Relaxed surfaces of Y4ON3 (P4/mmm)

Miller indices refer to the conventional cell with roughly a = 3.4 Å, c = 9.7 Å. A slab's termination, or an adsorbate's site, needn't be the most stable one. Unless it was free, the lattice is the bulk crystal's, which may come from another functional.

A (001) slab with YO beyond the crystal's formula (N3O2Y5), relaxed in r2SCAN:
10
Lattice="3.4419 0 0 0 3.4419 0 0 0 25.0334" pbc="T T F"
Y 0 0 7.75
O 1.721 1.721 7.733
N 0 0 9.974
Y 1.721 1.721 10.146
Y 0 0 12.517
N 1.721 1.721 12.517
Y 1.721 1.721 14.888
N 0 0 15.06
Y 0 0 17.284
O 1.721 1.721 17.3

A (001) slab with NY6O3 beyond the crystal's formula (N10O6Y18), relaxed in r2SCAN:
34
Lattice="3.4419 0 0 0 6.8838 0 0 0 34.7668" pbc="T T F"
Y 0 0 7.599
O 1.721 1.716 7.636
O 1.721 5.168 7.636
Y 0 3.442 7.71
N 0 3.442 9.98
Y 1.721 1.797 10.11
Y 1.721 5.087 10.11
N 1.721 1.709 12.508
Y 0 3.442 12.518
N 1.721 5.175 12.508
Y 0 0 12.609
Y 1.721 1.739 14.913
Y 1.721 5.145 14.913
N 0 0 14.998
N 0 3.442 15.009
Y 0 0 17.383
O 1.721 1.715 17.383
Y 0 3.442 17.383
O 1.721 5.169 17.383
N 0 0 19.769
N 0 3.442 19.757
Y 1.721 1.739 19.854
Y 1.721 5.145 19.854
Y 0 0 22.157
Y 0 3.442 22.249
N 1.721 1.709 22.259
N 1.721 5.175 22.259
Y 1.721 1.797 24.657
Y 1.721 5.087 24.657
N 0 3.442 24.787
O 1.721 1.716 27.131
Y 0 3.442 27.057
O 1.721 5.168 27.131
Y 0 0 27.168

A (001) slab with NY5O2 beyond the crystal's formula (N4O3Y9), relaxed in r2SCAN:
16
Lattice="3.4419 0 0 0 3.4419 0 0 0 34.7668" pbc="T T F"
Y 0 0 7.646
O 1.721 1.721 7.645
Y 1.721 1.721 10.127
N 1.721 1.721 12.503
Y 0 0 12.592
Y 1.721 1.721 14.927
N 0 0 14.993
Y 0 0 17.383
O 1.721 1.721 17.383
N 0 0 19.773
Y 1.721 1.721 19.839
Y 0 0 22.175
N 1.721 1.721 22.264
Y 1.721 1.721 24.64
Y 0 0 27.121
O 1.721 1.721 27.122
